Relaxed structures: I-4 Cu2ZnGeTe4(001) on Fm-3m Ba2MgWO6(100)

2 cells of Cu2ZnGeTe4(001) on 2 of Ba2MgWO6(100), with [110] along [001]; the film is strained by −4.7% and −4.7% in the plane and +5.6% along its normal. The learned potential PET-MAD placed the film on the substrate, for up to three pairs of terminations. DFT then relaxed up to 6 Å on each side of the interface, with the rest of the substrate held and the rest of the film rigid, and the same atoms of each slab alone.

The interface (20 Ba, 16 Cu, 8 Ge, 10 Mg, 60 O, 32 Te, 10 W and 8 Zn atoms), relaxed in r2SCAN+rVV10:
164
Lattice="5.7104 5.7104 0 -5.7104 5.7104 0 0 0 57.6" pbc="T T F"
O -1.329 1.331 6.979
Mg -2.853 2.856 6.99
Mg 2.858 2.856 6.99
O -4.377 4.377 6.978
O -1.329 4.378 6.976
O 1.334 4.377 6.978
O -4.377 7.04 6.972
O -1.329 7.041 6.979
O 1.333 7.04 6.972
O -1.329 10.089 6.976
W -5.708 5.709 7.153
W 0.002 5.709 7.153
Ba 0.002 2.855 8.934
Ba -2.852 5.713 8.932
Ba 2.858 5.713 8.932
Ba 0.002 8.565 8.934
O -5.707 5.709 8.983
O 0.004 5.709 8.983
O -2.856 8.564 9.075
O 2.855 8.564 9.075
O 1.493 1.492 11.016
W -2.856 2.855 11.01
W 2.855 2.855 11.01
O -4.217 4.217 11.016
O -1.491 4.215 11.015
O 1.493 4.217 11.016
O -1.494 7.2 11.017
O 1.493 7.203 11.016
O 4.216 7.2 11.017
O -1.491 9.925 11.015
Mg -0.001 5.71 11.065
Mg 5.71 5.71 11.065
O -2.855 2.855 12.945
O 2.855 2.855 12.945
Ba 0 2.855 13.034
Ba -2.855 5.71 13.034
Ba 2.855 5.71 13.034
Ba 0 8.566 13.034
O 0 0 13.123
O 0 5.71 13.123
W 0 0 15.053
O -1.365 1.365 15.053
O 1.365 1.365 15.053
Mg -2.855 2.855 15.053
Mg 2.855 2.855 15.053
O -4.346 4.346 15.053
O -1.365 4.346 15.053
O 1.365 4.346 15.053
O 4.346 4.346 15.053
W 0 5.71 15.053
O -1.365 7.075 15.053
O 1.365 7.075 15.053
O 0 0 16.983
O 0 5.71 16.983
Ba 0 2.855 17.072
Ba -2.855 5.71 17.072
Ba 2.855 5.71 17.072
Ba 0 8.566 17.072
O -2.855 2.855 17.161
O 2.855 2.855 17.161
Mg 0 0 19.091
O -1.49 1.49 19.091
O 1.49 1.49 19.091
W -2.855 2.855 19.091
W 2.855 2.855 19.091
O -4.22 4.22 19.091
O -1.49 4.22 19.091
O 1.49 4.22 19.091
O 4.22 4.22 19.091
Mg 0 5.71 19.091
O -1.49 7.201 19.091
O 1.49 7.201 19.091
O 2.856 2.856 21.025
O 2.852 8.562 21.012
Ba 0.01 2.86 21.107
Ba -2.85 5.72 21.109
Ba 2.857 5.696 21.111
Ba -0.014 8.567 21.109
O 0.006 5.716 21.171
O 5.706 5.705 21.24
O -1.358 4.351 23.056
W 0.019 5.727 23.113
O -1.366 7.082 23.149
O 1.365 7.074 23.075
O 4.349 7.057 23.12
Mg 2.837 8.546 23.101
O 1.348 10.058 23.121
O 1.359 1.358 23.222
Mg 2.85 2.849 23.248
O 1.372 4.343 23.15
W 5.709 5.708 23.164
O -1.363 10.056 23.252
O -0.001 5.711 25.002
O 0.01 0.01 25.14
Ba -0.215 2.926 25.078
Ba -2.777 5.485 25.091
O 2.838 8.547 25.097
Ba 2.841 5.839 25.227
Ba 0.123 8.549 25.207
O 2.867 2.867 25.448
Ge 2.335 2.341 27.105
Cu -5.169 6.238 27.059
Te -1.384 1.753 28.32
Te -4.042 4.246 28.308
Te 1.352 4.5 28.302
Te -1.195 7.19 28.326
Zn 3.027 5.82 29.799
Cu 0.085 2.991 29.922
Zn -2.728 5.785 29.88
Cu 0.11 8.773 29.858
Te 1.544 1.615 31.442
Te 1.52 7.321 31.43
Te -1.341 4.303 31.505
Te -1.362 10.021 31.46
Ge 0.081 0.113 33.025
Cu -2.772 2.969 33.022
Cu 2.938 2.969 33.022
Ge 0.081 5.824 33.025
Te -1.414 1.548 34.607
Te -4.127 4.391 34.608
Te 1.584 4.391 34.608
Te -1.414 7.259 34.607
Zn 0.079 2.975 36.178
Cu -2.775 5.83 36.174
Cu 2.936 5.83 36.174
Zn 0.079 8.685 36.178
Te -1.348 4.471 37.745
Te 4.362 4.471 37.745
Te -4.206 7.182 37.744
Te 1.504 7.182 37.744
Cu 0.083 0.114 39.324
Ge -2.774 2.968 39.327
Ge 2.937 2.968 39.327
Cu 0.083 5.824 39.324
Te -1.271 1.536 40.91
Te -4.269 4.403 40.908
Te 1.442 4.403 40.908
Te -1.271 7.247 40.91
Cu 0.081 2.975 42.475
Zn -2.776 5.83 42.48
Zn 2.934 5.83 42.48
Cu 0.081 8.685 42.475
Te 1.507 1.616 44.047
Te -1.351 4.327 44.045
Te 1.507 7.326 44.047
Te -1.351 10.037 44.045
Ge 0.081 0.113 45.628
Cu -2.772 2.969 45.625
Cu 2.938 2.969 45.625
Ge 0.081 5.824 45.628
Te -1.389 1.594 47.242
Te -4.134 4.399 47.24
Te 1.629 4.452 47.178
Te -1.41 7.234 47.192
Zn 0.231 2.878 48.818
Cu -2.776 5.828 48.825
Zn 0.02 8.748 48.817
Cu 2.916 5.918 48.865
Cu 0.581 5.24 49.499
Te 3.881 4.032 50.395
Te -3.685 7.577 50.422
Te -1.53 4.265 50.453
Te 1.362 7.349 50.636
Ge 4.033 7.277 50.65

The strained slab of I-4 Cu2ZnGeTe4(001) alone (16 Cu, 8 Ge, 32 Te and 8 Zn atoms), relaxed in r2SCAN+rVV10:
64
Lattice="5.7104 5.7104 0 -5.7104 5.7104 0 0 0 38.4" pbc="T T F"
Ge -1.706 9.551 7.952
Te 3.872 7.538 8.222
Te -0.931 7.105 8.281
Te 1.454 4.07 8.448
Te -3.934 4.18 8.354
Cu 5.315 5.574 9.175
Zn -2.605 5.82 9.818
Zn 2.536 5.967 9.813
Cu -0.08 2.473 9.878
Cu 0.007 8.872 9.941
Te -1.267 4.226 11.479
Te 4.193 4.481 11.504
Te -4.119 7.238 11.472
Te 1.389 7.465 11.561
Ge 0.089 0.097 13.08
Cu -2.764 2.953 13.077
Cu 2.946 2.953 13.077
Ge 0.089 5.807 13.08
Te -1.406 1.532 14.661
Te -4.119 4.375 14.663
Te 1.592 4.375 14.663
Te -1.406 7.242 14.661
Zn 0.087 2.958 16.233
Cu -2.767 5.814 16.228
Cu 2.943 5.814 16.228
Zn 0.087 8.669 16.233
Te -1.34 4.455 17.8
Te 4.37 4.455 17.8
Te -4.198 7.166 17.798
Te 1.512 7.166 17.798
Cu 0.091 0.097 19.378
Ge -2.766 2.952 19.381
Ge 2.944 2.952 19.381
Cu 0.091 5.808 19.378
Te -1.264 1.52 20.964
Te -4.261 4.387 20.963
Te 1.449 4.387 20.963
Te -1.264 7.23 20.964
Cu 0.088 2.958 22.529
Zn -2.768 5.814 22.534
Zn 2.942 5.814 22.534
Cu 0.088 8.669 22.529
Te 1.515 1.599 24.101
Te -1.343 4.311 24.099
Te 1.515 7.31 24.101
Te -1.343 10.021 24.099
Ge 0.089 0.097 25.682
Cu -2.764 2.953 25.679
Cu 2.946 2.953 25.679
Ge 0.089 5.807 25.682
Te 1.637 4.435 27.233
Te -1.403 7.218 27.246
Te -1.381 1.578 27.296
Te -4.126 4.383 27.295
Zn 0.239 2.861 28.872
Cu -2.769 5.812 28.879
Cu 2.923 5.902 28.92
Zn 0.027 8.732 28.872
Cu 0.588 5.224 29.553
Te 3.888 4.016 30.449
Te -1.522 4.249 30.508
Te -3.677 7.56 30.476
Te 1.37 7.333 30.691
Ge 4.041 7.261 30.705

The interface (20 Ba, 16 Cu, 8 Ge, 10 Mg, 60 O, 32 Te, 10 W and 8 Zn atoms), relaxed in r2SCAN+rVV10:
164
Lattice="5.7104 5.7104 0 -5.7104 5.7104 0 0 0 57.6" pbc="T T F"
O -0.009 5.709 7.016
O 5.702 5.709 7.016
Ba 0.002 2.854 7.199
Ba -2.845 5.715 7.2
Ba 2.865 5.715 7.2
O -2.854 8.562 7.228
Ba 0.002 8.564 7.199
O 2.856 8.562 7.228
Mg 0 0 9.06
Mg 0 5.71 9.06
W -2.855 2.856 9.159
W 2.856 2.856 9.159
O -4.214 4.214 9.152
O -1.493 4.213 9.152
O 1.496 4.214 9.152
O -4.214 7.205 9.154
O -1.496 7.203 9.155
O 1.496 7.205 9.154
O 4.215 7.203 9.155
O -1.493 9.924 9.152
O -2.854 2.855 11.091
O 2.856 2.855 11.091
Ba 0 2.856 11.187
Ba -2.854 5.713 11.187
Ba 2.857 5.713 11.187
Ba 0 8.567 11.187
O 0.001 5.708 11.279
O 0.001 11.418 11.279
W 0 0 13.201
O -1.365 1.365 13.201
O 1.365 1.365 13.201
Mg -2.855 2.855 13.201
Mg 2.855 2.855 13.201
O -4.346 4.346 13.201
O -1.365 4.346 13.201
O 1.365 4.346 13.201
O 4.346 4.346 13.201
W 0 5.71 13.201
O -1.365 7.075 13.201
O 1.365 7.075 13.201
O 0 0 15.131
O 0 5.71 15.131
Ba 0 2.855 15.22
Ba -2.855 5.71 15.22
Ba 2.855 5.71 15.22
Ba 0 8.566 15.22
O -2.855 2.855 15.309
O 2.855 2.855 15.309
Mg 0 0 17.239
O -1.49 1.49 17.239
O 1.49 1.49 17.239
W -2.855 2.855 17.239
W 2.855 2.855 17.239
O -4.22 4.22 17.239
O -1.49 4.22 17.239
O 1.49 4.22 17.239
O 4.22 4.22 17.239
Mg 0 5.71 17.239
O -1.49 7.201 17.239
O 1.49 7.201 17.239
O -2.855 2.855 19.169
O 2.855 2.855 19.169
O 0 0 19.347
Ba 0 2.855 19.258
Ba -2.855 5.71 19.258
O 0 5.71 19.347
Ba 2.855 5.71 19.258
Ba 0 8.566 19.258
Mg 2.849 2.859 21.248
O -1.365 1.367 21.267
O -1.368 4.346 21.276
O 1.359 4.339 21.273
O 4.343 4.352 21.275
W 0.006 5.701 21.277
W 5.697 5.72 21.28
O -4.348 7.07 21.272
O -1.362 7.073 21.275
O 1.365 7.068 21.282
Mg 2.86 8.556 21.25
O 1.357 10.055 21.308
O -0.026 0.033 23.219
O -0.003 5.695 23.205
O 2.834 2.867 23.34
Ba -2.852 5.735 23.269
Ba -0.035 8.557 23.29
Ba 0.018 2.862 23.373
Ba 2.844 5.689 23.376
O 2.926 8.486 23.386
O -4.213 4.258 25.202
O -1.514 7.166 25.169
W -2.804 8.495 25.229
W 2.746 8.666 25.228
O 1.506 1.526 25.273
O -1.505 4.109 25.289
O 1.505 4.222 25.294
Mg -5.664 5.705 25.307
Mg -0.04 5.713 25.306
O 1.488 7.268 25.277
O -1.497 9.866 25.269
O 4.102 7.053 25.606
Cu 1.884 4.622 27.186
Ge 3.532 6.383 27.268
Te -2.615 8.296 28.239
Te -5.554 5.68 28.294
Te -0.043 5.978 28.257
Te 2.668 8.703 28.259
Zn -1.3 4.292 29.693
Cu 1.454 1.528 29.799
Zn -1.354 9.927 29.785
Cu 1.421 7.172 29.885
Te -0.023 2.781 31.389
Te -2.838 5.771 31.358
Te 2.904 5.765 31.36
Te 0 8.475 31.456
Cu -1.434 1.436 32.956
Ge -4.292 4.291 32.959
Ge 1.419 4.291 32.959
Cu -1.434 7.147 32.956
Te -2.789 2.859 34.542
Te -0.076 5.726 34.54
Te 5.634 5.726 34.54
Te -2.789 8.569 34.542
Zn 1.417 1.442 36.112
Cu -1.437 4.297 36.107
Cu 4.273 4.297 36.107
Zn 1.417 7.152 36.112
Te -0.011 2.938 37.679
Te -2.869 5.65 37.677
Te 2.842 5.65 37.677
Te -0.011 8.649 37.679
Ge -1.436 1.436 39.26
Cu -4.29 4.291 39.257
Cu 1.421 4.291 39.257
Ge -1.436 7.146 39.26
Te 2.779 2.871 40.841
Te -5.644 5.714 40.843
Te 0.066 5.714 40.843
Te 2.779 8.581 40.841
Cu 1.418 1.442 42.408
Zn -1.438 4.297 42.413
Zn 4.272 4.297 42.413
Cu 1.418 7.152 42.408
Te -0.013 2.794 43.978
Te -2.866 5.793 43.98
Te 2.845 5.793 43.98
Te -0.013 8.505 43.978
Cu -1.434 1.436 45.558
Ge -4.292 4.291 45.561
Ge 1.419 4.291 45.561
Cu -1.434 7.147 45.558
Te -2.744 2.919 47.111
Te 5.638 5.702 47.125
Te -0.051 5.772 47.175
Te -2.796 8.577 47.173
Zn 1.357 1.505 48.75
Cu 4.272 4.295 48.758
Cu -1.457 4.385 48.798
Zn 1.569 7.056 48.751
Cu 1.918 9.418 49.432
Te -0.492 2.499 50.328
Te 3.363 6.044 50.355
Te -0.192 8.443 50.386
Ge -0.34 5.745 50.583
Te -3.011 5.816 50.57

The interface (20 Ba, 16 Cu, 8 Ge, 10 Mg, 60 O, 32 Te, 10 W and 8 Zn atoms), relaxed in r2SCAN+rVV10:
164
Lattice="5.7104 5.7104 0 -5.7104 5.7104 0 0 0 60.48" pbc="T T F"
O -2.853 2.858 7.638
O 2.858 2.857 7.638
Ba -0.002 2.857 7.772
Ba -0.002 8.568 7.772
O -1.428 1.503 9.529
O 1.432 1.504 9.528
W -2.855 2.855 9.463
W 2.856 2.855 9.463
O -1.429 4.206 9.528
O 1.432 4.206 9.529
O -1.428 7.213 9.529
O 1.432 7.214 9.528
O -1.429 9.916 9.528
O 1.432 9.916 9.529
Mg 0.001 0.001 9.757
Mg 0.001 5.711 9.757
O -2.854 2.855 11.452
Ba -2.855 5.711 11.526
Ba 2.855 5.711 11.526
O -2.854 8.565 11.452
Ba 0 2.856 11.613
Ba 0 8.567 11.613
O 0 5.708 11.717
O 0 11.418 11.717
W 0 0 13.632
O -1.365 1.365 13.632
O 1.365 1.365 13.632
Mg -2.855 2.855 13.632
Mg 2.855 2.855 13.632
O -4.346 4.346 13.632
O -1.365 4.346 13.632
O 1.365 4.346 13.632
O 4.346 4.346 13.632
W 0 5.71 13.632
O -1.365 7.075 13.632
O 1.365 7.075 13.632
O 0 0 15.562
O 0 5.71 15.562
O -2.855 2.855 15.74
Ba 0 2.855 15.651
O 2.855 2.855 15.74
Ba -2.855 5.71 15.651
Ba 2.855 5.71 15.651
Ba 0 8.566 15.651
Mg 0 0 17.67
O -1.49 1.49 17.67
O 1.49 1.49 17.67
W -2.855 2.855 17.67
W 2.855 2.855 17.67
O -4.22 4.22 17.67
O -1.49 4.22 17.67
O 1.49 4.22 17.67
O 4.22 4.22 17.67
Mg 0 5.71 17.67
O -1.49 7.201 17.67
O 1.49 7.201 17.67
O -2.855 2.855 19.6
O 2.855 2.855 19.6
Ba 0 2.855 19.689
Ba -2.855 5.71 19.689
Ba 2.855 5.71 19.689
Ba 0 8.566 19.689
O 0 0 19.777
O 0 5.71 19.777
W 0 0 21.708
O -1.365 1.365 21.708
O 1.365 1.365 21.708
Mg -2.855 2.855 21.708
Mg 2.855 2.855 21.708
O -4.346 4.346 21.708
O -1.365 4.346 21.708
O 1.365 4.346 21.708
O 4.346 4.346 21.708
W 0 5.71 21.708
O -1.365 7.075 21.708
O 1.365 7.075 21.708
O -5.694 5.703 23.629
O -0.007 5.714 23.636
Ba 0.023 2.861 23.729
Ba -0.047 8.568 23.735
O 2.841 2.858 23.817
Ba -2.857 5.747 23.816
Ba 2.849 5.671 23.811
O 2.826 8.571 23.914
Mg -0.011 0.015 25.597
Mg -0.017 5.733 25.622
O 1.417 4.216 25.745
O -1.455 7.233 25.745
O -1.45 9.934 25.733
O -1.459 1.511 25.769
O 1.423 1.516 25.764
W 2.829 2.859 25.821
W 2.842 8.549 25.794
O -1.484 4.191 25.873
O 1.446 7.237 25.873
O 1.471 9.9 25.905
O 2.868 2.895 27.625
Ba 0.06 2.908 27.688
Ba -0.203 8.694 27.715
O 2.998 8.401 27.838
Ge 2.574 7.497 29.316
Cu 1.368 5.558 29.959
Te 4.737 6.331 30.404
Te -0.951 6.506 30.411
Te 1.92 3.268 30.706
Te 1.655 9.478 30.746
Cu 0.253 2.041 32.137
Zn 3.225 4.988 32.131
Zn -2.28 5.081 32.093
Cu 0.322 7.829 32.148
Te -1.059 3.483 33.728
Te -3.889 6.485 33.71
Te 1.82 6.515 33.723
Te -1.068 9.197 33.743
Ge 0.41 4.962 35.295
Cu -2.443 7.818 35.292
Cu 3.267 7.818 35.292
Ge 0.41 10.673 35.295
Te 1.913 3.53 36.878
Te -1.085 6.397 36.877
Te 4.626 6.397 36.877
Te 1.913 9.241 36.878
Zn 0.408 2.113 38.448
Cu -2.446 4.969 38.443
Cu 3.265 4.969 38.443
Zn 0.408 7.824 38.448
Te -1.019 3.61 40.015
Te -3.877 6.321 40.014
Te 1.833 6.321 40.014
Te -1.019 9.32 40.015
Cu 0.412 4.963 41.593
Ge -2.445 7.817 41.596
Ge 3.266 7.817 41.596
Cu 0.412 10.673 41.593
Te 1.771 3.542 43.178
Te -0.942 6.385 43.179
Te 4.768 6.385 43.179
Te 1.771 9.252 43.178
Cu 0.41 2.113 44.745
Zn -2.447 4.968 44.749
Zn 3.263 4.968 44.749
Cu 0.41 7.824 44.745
Te -1.022 3.466 46.315
Te -3.874 6.465 46.316
Te 1.836 6.465 46.316
Te -1.022 9.176 46.315
Ge 0.41 4.962 47.898
Cu -2.443 7.818 47.895
Cu 3.267 7.818 47.895
Ge 0.41 10.673 47.898
Te 1.958 9.301 49.448
Te 1.905 3.538 49.51
Te -1.06 6.443 49.511
Te 4.629 6.373 49.461
Zn 0.349 2.177 51.087
Cu 3.263 4.967 51.094
Cu -2.466 5.056 51.135
Zn 0.56 7.727 51.088
Cu 0.909 10.089 51.769
Te -1.501 3.17 52.664
Te 2.354 6.715 52.691
Te -1.201 9.114 52.723
Ge -1.348 6.416 52.92
Te -4.019 6.488 52.906
